Relaxed structures from a DFT study of interstitial Mo in Si (Fd-3m)

They can include metastable forms and reference structures, such as a clean host or a free molecule. Learned potentials proposed many of the starting structures, and made any amorphous part.

A periodic cell (MoSi256), relaxed in DD-r2SCAN (8.5% exact exchange):
257
Lattice="-10.8755 10.8755 10.8755 10.8755 -10.8755 10.8755 10.8755 10.8755 -10.8755" pbc="T T T"
Si 9.507 6.803 -6.789
Si 6.802 9.508 -6.789
Si 5.435 5.436 -5.437
Si 10.869 5.437 -5.439
Si 8.149 8.149 -5.43
Si 9.514 4.077 -4.077
Si 14.952 4.078 -4.08
Si 6.792 6.792 -4.073
Si 12.225 6.788 -4.069
Si 4.076 9.515 -4.077
Si 9.507 9.508 -4.084
Si 6.788 12.225 -4.069
Si 10.874 2.718 -2.718
Si 16.311 2.719 -2.721
Si 8.156 5.436 -2.717
Si 13.594 5.434 -2.715
Si 5.435 8.156 -2.717
Si 10.869 8.158 -2.718
Si 2.717 10.874 -2.718
Si 8.157 10.87 -2.718
Si 5.434 13.594 -2.715
Si 2.719 16.311 -2.721
Si 9.515 1.358 -1.358
Si 14.952 1.361 -1.36
Si 6.797 4.076 -1.357
Si 12.233 4.076 -1.357
Si 4.076 6.797 -1.357
Si 9.514 6.796 -1.358
Si 1.358 9.515 -1.358
Si 6.796 9.515 -1.358
Si 4.076 12.233 -1.357
Si 1.36 14.952 -1.36
Si 10.875 0 0.001
Si 16.312 0.005 0.002
Si 2.746 2.747 -0.028
Si 8.154 2.717 0.002
Si 13.593 2.718 0.001
Si 5.441 5.441 0
Si 10.874 5.437 0.001
Si 2.716 8.155 0.002
Si 8.157 8.157 0.001
Si -0.001 10.875 0.001
Si 5.436 10.874 0.001
Si 2.718 13.593 0.001
Si 0.005 16.313 0.001
Si 1.404 1.405 1.314
Si 9.515 -1.359 1.36
Si 14.956 -1.358 1.362
Si 6.794 1.357 1.362
Si 12.234 1.359 1.36
Si 17.678 1.368 1.352
Si 4.087 4.087 1.369
Si 9.515 4.077 1.361
Si 14.952 4.079 1.358
Si 1.357 6.794 1.362
Si 6.799 6.799 1.361
Si 12.233 6.798 1.359
Si -1.359 9.516 1.36
Si 4.077 9.515 1.361
Si 9.516 9.517 1.36
Si 1.358 12.235 1.36
Si 6.798 12.234 1.359
Si -1.358 14.957 1.362
Si 4.079 14.952 1.358
Si 1.367 17.678 1.351
Si 10.875 -2.718 2.719
Si 16.312 -2.718 2.725
Mo -0.001 0 2.719
Si 2.747 0 2.719
Si 8.156 0 2.719
Si 13.594 0 2.719
Si 19.003 0 2.719
Si -0.001 2.747 2.719
Si 5.438 2.717 2.725
Si 10.875 2.718 2.719
Si 16.312 2.718 2.714
Si 2.717 5.438 2.725
Si 8.157 5.439 2.72
Si 13.593 5.439 2.718
Si -0.001 8.156 2.719
Si 5.438 8.157 2.72
Si 10.875 8.157 2.719
Si -2.719 10.875 2.719
Si 2.718 10.875 2.719
Si 8.157 10.876 2.719
Si -0.001 13.595 2.719
Si 5.438 13.594 2.718
Si -2.718 16.313 2.725
Si 2.717 16.313 2.714
Si 0 19.004 2.719
Si 9.515 -4.077 4.077
Si 14.952 -4.079 4.08
Si 1.404 -1.405 4.124
Si 6.794 -1.358 4.077
Si 12.234 -1.359 4.078
Si -1.406 1.405 4.124
Si 4.072 1.367 4.087
Si 9.515 1.359 4.078
Si 14.956 1.357 4.077
Si 1.367 4.073 4.087
Si 6.798 4.079 4.08
Si 12.235 4.077 4.077
Si -1.358 6.794 4.077
Si 4.079 6.799 4.08
Si 9.517 6.798 4.079
Si -4.078 9.515 4.077
Si 1.358 9.516 4.078
Si 6.798 9.517 4.079
Si -1.359 12.235 4.078
Si 4.077 12.236 4.077
Si -4.08 14.952 4.08
Si 1.357 14.957 4.077
Si 10.874 -5.437 5.437
Si 8.154 -2.717 5.436
Si 13.593 -2.719 5.438
Si 5.438 0.005 5.437
Si 10.875 0 5.437
Si 16.312 -0.006 5.437
Si 2.726 2.726 5.445
Si 8.157 2.718 5.438
Si 13.596 2.717 5.436
Si 0.005 5.438 5.437
Si 5.439 5.44 5.438
Si 10.876 5.437 5.437
Si -2.717 8.155 5.436
Si 2.718 8.158 5.438
Si 8.158 8.159 5.44
Si -5.437 10.874 5.437
Si -0.001 10.875 5.437
Si 5.436 10.877 5.437
Si -2.719 13.593 5.438
Si 2.716 13.596 5.436
Si 2.746 -2.747 5.466
Si -0.001 0 5.466
Si -2.747 2.747 5.466
Si 9.514 -6.796 6.796
Si 14.951 -6.799 6.797
Si 6.797 -4.077 6.796
Si 12.233 -4.076 6.795
Si 9.515 -1.358 6.796
Si 4.087 -1.35 6.806
Si 1.367 1.368 6.792
Si 6.798 1.361 6.798
Si 12.235 1.358 6.796
Si -1.35 4.087 6.806
Si 4.083 4.083 6.802
Si 9.517 4.076 6.795
Si 14.953 4.076 6.796
Si -4.077 6.797 6.796
Si 1.36 6.799 6.798
Si 6.799 6.799 6.797
Si 12.236 6.796 6.796
Si -6.797 9.515 6.796
Si -1.359 9.515 6.796
Si 4.076 9.518 6.795
Si 9.517 9.518 6.8
Si -4.077 12.233 6.795
Si 1.358 12.236 6.796
Si 6.796 12.236 6.796
Si 10.87 -8.158 8.156
Si 8.156 -5.436 8.155
Si 13.594 -5.434 8.153
Si 5.441 -2.719 8.16
Si 10.874 -2.718 8.156
Si 2.717 0.005 8.157
Si 8.157 0.001 8.158
Si 0.005 2.717 8.157
Si 5.439 2.719 8.159
Si 10.876 2.718 8.156
Si -2.719 5.441 8.16
Si 2.719 5.44 8.159
Si 8.156 5.434 8.153
Si -5.436 8.156 8.155
Si 0.001 8.157 8.158
Si 5.434 8.157 8.153
Si 10.88 8.158 8.156
Si -2.719 10.874 8.156
Si 2.717 10.877 8.156
Si 8.157 10.881 8.156
Si -5.435 13.594 8.153
Si 9.507 -9.508 9.522
Si 6.792 -6.792 9.511
Si 12.225 -6.788 9.507
Si 4.076 -4.077 9.516
Si 9.514 -4.077 9.515
Si 1.357 -1.358 9.513
Si 6.799 -1.358 9.518
Si -1.358 1.357 9.513
Si 4.079 1.361 9.518
Si 9.517 1.36 9.517
Si -4.077 4.076 9.516
Si 1.36 4.079 9.518
Si 6.798 4.078 9.518
Si -6.793 6.792 9.511
Si -1.358 6.799 9.518
Si 4.078 6.799 9.518
Si 9.525 6.788 9.507
Si -9.509 9.508 9.522
Si -4.077 9.515 9.515
Si 1.36 9.517 9.517
Si 6.788 9.526 9.507
Si -6.789 12.225 9.507
Si 8.128 8.129 10.848
Si 8.149 -8.149 10.868
Si 5.435 -5.436 10.875
Si 10.869 -5.437 10.877
Si 2.716 -2.717 10.874
Si 8.157 -2.718 10.876
Si -0.001 0 10.876
Si 5.438 0.001 10.877
Si -2.717 2.717 10.874
Si 2.718 2.718 10.877
Si 8.158 2.721 10.878
Si -5.436 5.436 10.875
Si 0.001 5.439 10.877
Si 5.434 5.434 10.876
Si -8.15 8.149 10.868
Si -2.718 8.157 10.876
Si 2.72 8.159 10.878
Si -5.438 10.87 10.877
Si 9.507 -6.803 12.227
Si 6.796 -4.077 12.234
Si 4.077 -1.358 12.234
Si 1.358 1.359 12.235
Si 6.798 1.36 12.236
Si -1.359 4.077 12.234
Si 4.076 4.076 12.237
Si -4.077 6.796 12.234
Si 1.36 6.798 12.236
Si 6.788 6.788 12.245
Si -6.804 9.508 12.227
Si 9.47 9.471 12.19
Si 8.157 -5.437 13.589
Si 5.436 -2.718 13.593
Si 2.718 0 13.595
Si -0.001 2.718 13.595
Si 5.436 2.718 13.596
Si -2.719 5.437 13.593
Si 2.717 5.437 13.596
Si -5.438 8.158 13.589
Si 6.788 -6.788 14.944
Si -6.789 6.788 14.944
Si 4.076 -4.076 14.952
Si 1.358 -1.359 14.954
Si -1.36 1.359 14.954
Si 4.077 1.358 14.955
Si -4.077 4.076 14.952
Si 1.358 4.077 14.955
Si 5.434 -5.434 16.313
Si 2.718 -2.719 16.312
Si -0.001 0 16.314
Si -2.719 2.718 16.313
Si 2.716 2.717 16.315
Si -5.435 5.434 16.313
Si 1.357 1.357 17.676
Si 2.717 -0.006 19.032
Si -0.001 0 21.723

A periodic cell (MoSi256, charge +1, net moment 1 μB), relaxed in r2SCAN:
257
Lattice="-10.8885 10.8885 10.8885 10.8885 -10.8885 10.8885 10.8885 10.8885 -10.8885" pbc="T T T"
Si 8.157 10.911 -8.144
Si 9.512 6.796 -6.791
Si 6.815 9.518 -6.799
Si 8.158 8.155 -5.437
Si 9.525 4.078 -4.08
Si 6.798 6.797 -4.077
Si 12.235 6.792 -4.068
Si 4.082 9.525 -4.083
Si 9.521 9.518 -4.094
Si 6.786 12.234 -4.064
Si 5.443 2.724 -2.722
Si 10.888 2.72 -2.721
Si 8.166 5.441 -2.72
Si 13.612 5.438 -2.716
Si 5.442 8.166 -2.721
Si 10.885 8.169 -2.719
Si 2.722 10.888 -2.723
Si 8.171 10.884 -2.72
Si 5.433 13.613 -2.711
Si 9.527 1.359 -1.36
Si 14.97 1.365 -1.36
Si 6.806 4.081 -1.359
Si 12.246 4.081 -1.358
Si 4.081 6.806 -1.359
Si 9.523 6.806 -1.36
Si 1.361 9.526 -1.362
Si 6.805 9.525 -1.361
Si 4.077 12.246 -1.355
Si 10.888 -0.001 -0.001
Si 16.329 0.003 0.003
Si 8.167 2.721 0.001
Si 13.608 2.722 0.001
Si 2.745 2.768 -0.024
Si -0.003 5.447 0.003
Si 10.887 5.445 -0.001
Si 5.45 5.45 -0.002
Si 2.721 8.166 0.001
Si 8.166 8.168 0.002
Si 0.001 10.888 -0.001
Si 5.445 10.888 0
Si 2.718 13.61 0.004
Si 0.001 16.327 -0.002
Si 1.423 1.368 1.298
Si 1.38 17.684 1.342
Si 9.529 -1.359 1.363
Si 14.97 -1.36 1.362
Si 6.807 1.359 1.362
Si 12.248 1.36 1.361
Si 17.704 1.367 1.351
Si 4.096 4.098 1.375
Si 9.527 4.083 1.361
Si 14.971 4.083 1.358
Si 1.359 6.806 1.362
Si 6.807 6.808 1.364
Si 12.249 6.805 1.36
Si -1.361 9.528 1.361
Si 4.083 9.526 1.361
Si 9.528 9.527 1.362
Si 1.359 12.248 1.363
Si 6.807 12.247 1.361
Si -1.36 14.97 1.362
Si 4.087 14.967 1.36
Si 10.888 -2.723 2.721
Si 16.329 -2.72 2.725
Mo -0.005 0.005 2.727
Si 2.784 -0.003 2.72
Si 8.168 0.002 2.724
Si 13.608 -0.001 2.721
Si -0.023 2.731 2.745
Si 5.451 2.723 2.725
Si 10.888 2.721 2.721
Si 16.331 2.717 2.718
Si -2.718 5.446 2.718
Si 2.719 5.447 2.725
Si 8.168 5.446 2.722
Si 13.61 5.443 2.721
Si 0 8.169 2.721
Si 5.443 8.166 2.723
Si 10.889 8.166 2.722
Si -2.722 10.889 2.721
Si 2.722 10.888 2.721
Si 8.167 10.887 2.722
Si -0.002 13.608 2.724
Si 5.446 13.608 2.721
Si -2.724 16.325 2.725
Si 2.724 16.327 2.72
Si 0.002 18.993 2.72
Si 9.527 -4.083 4.082
Si 14.97 -4.083 4.087
Si 1.424 -1.424 4.091
Si 6.807 -1.36 4.081
Si 12.248 -1.362 4.082
Si 4.092 1.376 4.098
Si 9.528 1.363 4.085
Si 14.971 1.358 4.08
Si 1.37 4.073 4.089
Si 6.81 4.086 4.085
Si 12.25 4.081 4.081
Si -1.359 6.805 4.08
Si 4.082 6.807 4.087
Si 9.529 6.806 4.083
Si -4.082 9.527 4.081
Si 1.361 9.528 4.082
Si 6.805 9.527 4.083
Si -1.363 12.248 4.085
Si 4.082 12.249 4.082
Si -4.087 14.967 4.085
Si 1.36 14.97 4.081
Si -1.442 1.442 4.163
Si 5.443 -5.444 5.446
Si 10.888 -5.443 5.442
Si 8.166 -2.721 5.443
Si 13.608 -2.721 5.444
Si 5.451 0.002 5.446
Si 10.888 -0.001 5.444
Si 16.331 -0.004 5.439
Si 8.168 2.724 5.447
Si 13.61 2.719 5.442
Si 0.004 5.446 5.439
Si 5.447 5.446 5.444
Si 10.889 5.442 5.442
Si -2.72 8.167 5.442
Si 2.72 8.168 5.444
Si 8.167 8.167 5.444
Si -5.443 10.888 5.442
Si 0.001 10.889 5.444
Si 5.442 10.888 5.442
Si -2.725 13.608 5.447
Si 2.721 13.61 5.443
Si -0.003 16.325 5.446
Si 2.745 -2.746 5.49
Si -0.023 0.023 5.453
Si 2.733 2.73 5.452
Si -2.787 2.787 5.509
Si 9.525 -6.802 6.8
Si 6.806 -4.081 6.803
Si 12.246 -4.081 6.803
Si 9.527 -1.361 6.805
Si 4.096 -1.347 6.82
Si 1.37 1.367 6.795
Si 6.81 1.363 6.808
Si 12.25 1.358 6.803
Si -1.346 4.102 6.824
Si 4.091 4.09 6.812
Si 9.53 4.085 6.807
Si 14.97 4.08 6.802
Si -4.08 6.807 6.802
Si 1.363 6.806 6.805
Si 6.807 6.808 6.805
Si 12.25 6.801 6.801
Si -6.802 9.526 6.801
Si -1.359 9.527 6.803
Si 4.08 9.53 6.803
Si 9.529 9.528 6.804
Si -4.085 12.246 6.807
Si 1.361 12.25 6.805
Si 6.802 12.252 6.8
Si 4.08 14.971 6.803
Si 8.166 -5.442 8.164
Si 13.612 -5.438 8.16
Si 5.45 -2.724 8.172
Si 10.887 -2.723 8.167
Si 2.719 0.003 8.17
Si 8.168 0 8.168
Si 0.004 2.717 8.168
Si 5.447 2.722 8.168
Si 10.889 2.719 8.164
Si 2.722 5.446 8.168
Si 8.164 5.444 8.167
Si 13.609 5.44 8.163
Si -2.725 5.455 8.177
Si -5.441 8.167 8.163
Si 0 8.166 8.166
Si 5.438 8.164 8.16
Si 10.89 8.164 8.161
Si -2.72 10.888 8.164
Si 2.722 10.889 8.167
Si 8.164 10.891 8.159
Si 5.442 13.61 8.164
Si 9.512 -9.513 9.518
Si 6.798 -6.799 9.519
Si 12.235 -6.791 9.514
Si 4.081 -4.082 9.528
Si 9.523 -4.082 9.528
Si 1.359 -1.36 9.528
Si 6.807 -1.358 9.53
Si -1.359 1.358 9.528
Si 4.082 1.365 9.529
Si 9.529 1.361 9.528
Si -4.08 4.08 9.529
Si 1.363 4.083 9.528
Si 6.807 4.082 9.53
Si 12.25 4.078 9.524
Si -6.795 6.794 9.517
Si -1.358 6.811 9.533
Si 4.082 6.807 9.529
Si 9.535 6.803 9.525
Si -9.509 9.508 9.517
Si -4.079 9.526 9.524
Si 1.362 9.527 9.527
Si 6.79 9.541 9.514
Si -6.803 12.241 9.525
Si 8.158 -8.159 10.877
Si 5.442 -5.443 10.888
Si 2.721 -2.722 10.888
Si 8.166 -2.72 10.89
Si 0 -0.001 10.891
Si 5.443 0.001 10.888
Si -2.72 2.719 10.889
Si 2.72 2.722 10.891
Si 8.167 2.721 10.889
Si -5.441 5.44 10.889
Si 0 5.443 10.889
Si 5.438 5.438 10.887
Si 8.12 8.143 10.865
Si -8.153 8.153 10.875
Si -2.722 8.17 10.892
Si 2.722 8.167 10.889
Si -5.439 10.886 10.886
Si 9.521 -6.816 12.24
Si 6.805 -4.083 12.247
Si 4.083 -1.361 12.248
Si 6.805 1.361 12.249
Si -1.359 4.081 12.249
Si -4.079 6.801 12.248
Si 1.362 6.805 12.25
Si -6.796 9.508 12.23
Si 9.52 9.464 12.187
Si 1.361 1.36 12.251
Si 4.08 4.081 12.252
Si 6.79 6.792 12.263
Si 5.444 -2.722 13.61
Si 2.722 -0.001 13.61
Si 0.001 2.721 13.611
Si 5.442 2.72 13.61
Si -2.72 5.442 13.61
Si 2.722 5.445 13.611
Si -5.439 8.164 13.609
Si 6.786 -6.786 14.956
Si 4.077 -4.077 14.968
Si 1.359 -1.359 14.97
Si -1.363 1.363 14.971
Si 4.082 1.359 14.972
Si -4.085 4.085 14.969
Si 1.361 4.083 14.972
Si -6.803 6.803 14.964
Si 5.433 -5.434 16.335
Si 2.718 -2.719 16.332
Si -0.002 0.002 16.33
Si -2.725 2.724 16.331
Si 2.721 2.721 16.332
Si 5.442 5.441 16.332
Si 1.36 1.359 17.692
Si 4.08 4.081 17.693
Si 2.724 -0.002 19.049
Si -0.003 2.723 19.047
Si 0.002 -0.003 21.715

A periodic cell (MoSi256), relaxed in r2SCAN:
257
Lattice="-10.8885 10.8885 10.8885 10.8885 -10.8885 10.8885 10.8885 10.8885 -10.8885" pbc="T T T"
Si 9.518 6.811 -6.797
Si 6.811 9.519 -6.797
Si 5.441 5.442 -5.444
Si 10.882 5.444 -5.446
Si 8.158 8.158 -5.436
Si 9.526 4.081 -4.082
Si 14.969 4.083 -4.085
Si 6.799 6.8 -4.078
Si 12.239 6.796 -4.074
Si 4.081 9.526 -4.082
Si 9.519 9.519 -4.089
Si 6.796 12.239 -4.074
Si 10.886 2.721 -2.721
Si 16.33 2.723 -2.724
Si 8.165 5.442 -2.72
Si 13.61 5.441 -2.718
Si 5.441 8.166 -2.72
Si 10.882 8.168 -2.722
Si 2.721 10.887 -2.721
Si 8.167 10.883 -2.722
Si 5.44 13.61 -2.718
Si 2.722 16.33 -2.724
Si 9.526 1.36 -1.36
Si 14.969 1.362 -1.362
Si 6.805 4.081 -1.359
Si 12.247 4.081 -1.359
Si 4.081 6.805 -1.359
Si 9.526 6.804 -1.359
Si 1.359 9.526 -1.36
Si 6.804 9.526 -1.359
Si 4.08 12.248 -1.359
Si 1.362 14.97 -1.362
Si 10.888 0 0.001
Si 16.332 0.006 0.002
Si 8.164 2.72 0.003
Si 13.609 2.722 0.001
Si 2.75 2.75 -0.028
Si 5.447 5.448 0
Si 10.886 5.443 0.001
Si 2.719 8.164 0.003
Si 8.166 8.167 0.001
Si -0.001 10.888 0.001
Si 5.443 10.887 0.001
Si 2.721 13.61 0.001
Si 0.005 16.332 0.002
Si 1.407 1.408 1.315
Si 9.527 -1.361 1.362
Si 14.974 -1.359 1.363
Si 6.802 1.359 1.363
Si 12.249 1.36 1.362
Si 17.699 1.369 1.353
Si 4.092 4.092 1.372
Si 9.526 4.082 1.362
Si 14.969 4.084 1.36
Si 1.358 6.802 1.363
Si 6.807 6.807 1.363
Si 12.248 6.806 1.36
Si -1.361 9.527 1.362
Si 4.082 9.526 1.362
Si 9.527 9.528 1.361
Si 1.36 12.25 1.362
Si 6.806 12.248 1.36
Si -1.36 14.975 1.363
Si 4.083 14.97 1.36
Si 1.369 17.7 1.353
Si 10.888 -2.722 2.722
Si 16.332 -2.721 2.728
Mo 0 0 2.722
Si 2.749 0 2.722
Si 8.166 0 2.722
Si 13.61 0 2.722
Si 19.027 0 2.722
Si -0.001 2.75 2.722
Si 5.444 2.721 2.728
Si 10.888 2.721 2.722
Si 16.332 2.721 2.717
Si 2.72 5.445 2.728
Si 8.167 5.445 2.724
Si 13.609 5.445 2.721
Si -0.001 8.166 2.722
Si 5.445 8.167 2.724
Si 10.888 8.167 2.722
Si -2.722 10.888 2.722
Si 2.721 10.888 2.722
Si 8.166 10.888 2.722
Si -0.001 13.611 2.722
Si 5.445 13.61 2.721
Si -2.721 16.332 2.728
Si 2.72 16.332 2.717
Si -0.001 19.027 2.722
Si 9.526 -4.082 4.082
Si 14.969 -4.084 4.085
Si 1.407 -1.408 4.13
Si 6.802 -1.359 4.081
Si 12.249 -1.361 4.083
Si -1.408 1.408 4.13
Si 4.076 1.369 4.092
Si 9.527 1.361 4.083
Si 14.974 1.359 4.081
Si 1.369 4.077 4.092
Si 6.806 4.084 4.085
Si 12.25 4.082 4.082
Si -1.36 6.802 4.081
Si 4.084 6.807 4.085
Si 9.528 6.806 4.084
Si -4.083 9.526 4.082
Si 1.36 9.527 4.083
Si 6.806 9.528 4.084
Si -1.361 12.25 4.083
Si 4.082 12.251 4.082
Si -4.085 14.97 4.085
Si 1.358 14.975 4.081
Si 10.886 -5.443 5.444
Si 8.164 -2.72 5.442
Si 13.609 -2.722 5.444
Si 5.444 0.006 5.443
Si 10.888 0 5.444
Si 16.332 -0.006 5.443
Si 8.167 2.722 5.444
Si 13.612 2.72 5.442
Si 0.005 5.445 5.443
Si 5.446 5.446 5.445
Si 10.889 5.443 5.444
Si -2.72 8.164 5.442
Si 2.721 8.167 5.444
Si 8.168 8.169 5.447
Si -5.444 10.887 5.444
Si -0.001 10.888 5.444
Si 5.443 10.89 5.444
Si -2.722 13.61 5.444
Si 2.719 13.613 5.442
Si 2.75 -2.75 5.473
Si -0.001 0 5.472
Si 2.73 2.73 5.452
Si -2.751 2.75 5.473
Si 9.526 -6.804 6.804
Si 14.969 -6.807 6.805
Si 6.805 -4.081 6.804
Si 12.247 -4.081 6.803
Si 4.092 -1.351 6.815
Si 9.526 -1.36 6.805
Si 1.369 1.369 6.799
Si 6.806 1.362 6.806
Si 12.25 1.36 6.805
Si -1.351 4.092 6.815
Si 4.088 4.088 6.811
Si 9.529 4.081 6.803
Si 14.971 4.081 6.804
Si -4.082 6.805 6.804
Si 1.362 6.807 6.806
Si 6.807 6.807 6.805
Si 12.25 6.804 6.804
Si -6.805 9.526 6.804
Si -1.361 9.526 6.805
Si 4.081 9.529 6.803
Si 9.529 9.529 6.809
Si -4.082 12.248 6.803
Si 1.359 12.25 6.805
Si 6.804 12.251 6.804
Si 10.882 -8.168 8.166
Si 8.165 -5.442 8.164
Si 13.61 -5.441 8.163
Si 5.447 -2.722 8.17
Si 10.886 -2.721 8.166
Si 2.72 0.006 8.167
Si 8.167 0.001 8.167
Si 0.005 2.721 8.167
Si 5.446 2.723 8.169
Si 10.889 2.721 8.166
Si -2.723 5.448 8.17
Si 2.722 5.446 8.169
Si 8.166 5.441 8.163
Si -5.443 8.166 8.164
Si 0.001 8.167 8.167
Si 5.44 8.166 8.163
Si 10.894 8.168 8.166
Si -2.722 10.887 8.166
Si 2.721 10.89 8.166
Si 8.167 10.894 8.166
Si -5.441 13.61 8.163
Si 9.519 -9.519 9.534
Si 6.8 -6.8 9.522
Si 12.239 -6.796 9.519
Si 4.081 -4.081 9.528
Si 9.526 -4.082 9.527
Si 1.358 -1.359 9.525
Si 6.807 -1.359 9.53
Si -1.36 1.359 9.525
Si 4.084 1.362 9.529
Si 9.528 1.362 9.529
Si -4.082 4.081 9.528
Si 1.362 4.084 9.529
Si 6.807 4.083 9.53
Si -6.801 6.8 9.522
Si -1.36 6.807 9.53
Si 4.082 6.807 9.53
Si 9.537 6.796 9.519
Si -9.52 9.519 9.534
Si -4.082 9.526 9.527
Si 1.362 9.528 9.529
Si 6.796 9.538 9.519
Si -6.797 12.239 9.519
Si 8.158 -8.158 10.881
Si 5.441 -5.442 10.888
Si 10.882 -5.444 10.89
Si 2.719 -2.72 10.887
Si 8.166 -2.721 10.889
Si -0.001 0 10.889
Si 5.445 0.001 10.889
Si -2.72 2.72 10.887
Si 2.721 2.722 10.89
Si 8.168 2.724 10.891
Si -5.443 5.442 10.888
Si 0.001 5.445 10.889
Si 5.44 5.441 10.889
Si 8.138 8.138 10.86
Si -8.159 8.158 10.881
Si -2.722 8.167 10.889
Si 2.724 8.169 10.891
Si -5.444 10.883 10.89
Si 9.519 -6.812 12.241
Si 6.804 -4.082 12.248
Si 4.082 -1.36 12.249
Si 1.36 1.361 12.25
Si -1.361 4.082 12.249
Si -4.082 6.804 12.248
Si -6.812 9.519 12.241
Si 9.48 9.481 12.203
Si 6.806 1.362 12.251
Si 4.081 4.081 12.252
Si 1.362 6.806 12.251
Si 6.796 6.796 12.26
Si 8.167 -5.444 13.605
Si 5.443 -2.721 13.609
Si 2.721 0 13.611
Si -0.001 2.721 13.611
Si 5.443 2.721 13.612
Si -2.722 5.443 13.609
Si 2.721 5.443 13.612
Si -5.444 8.168 13.605
Si 6.796 -6.796 14.962
Si 4.08 -4.081 14.97
Si 1.36 -1.361 14.972
Si -1.361 1.361 14.972
Si 4.082 1.36 14.973
Si -4.082 4.081 14.97
Si 1.359 4.082 14.973
Si -6.797 6.796 14.962
Si 5.44 -5.441 16.333
Si 2.721 -2.722 16.332
Si -0.001 0 16.333
Si -2.722 2.722 16.332
Si 2.719 2.72 16.335
Si -5.441 5.441 16.333
Si 1.358 1.359 17.697
Si 2.72 -0.006 19.055
Si -0.001 0 21.749
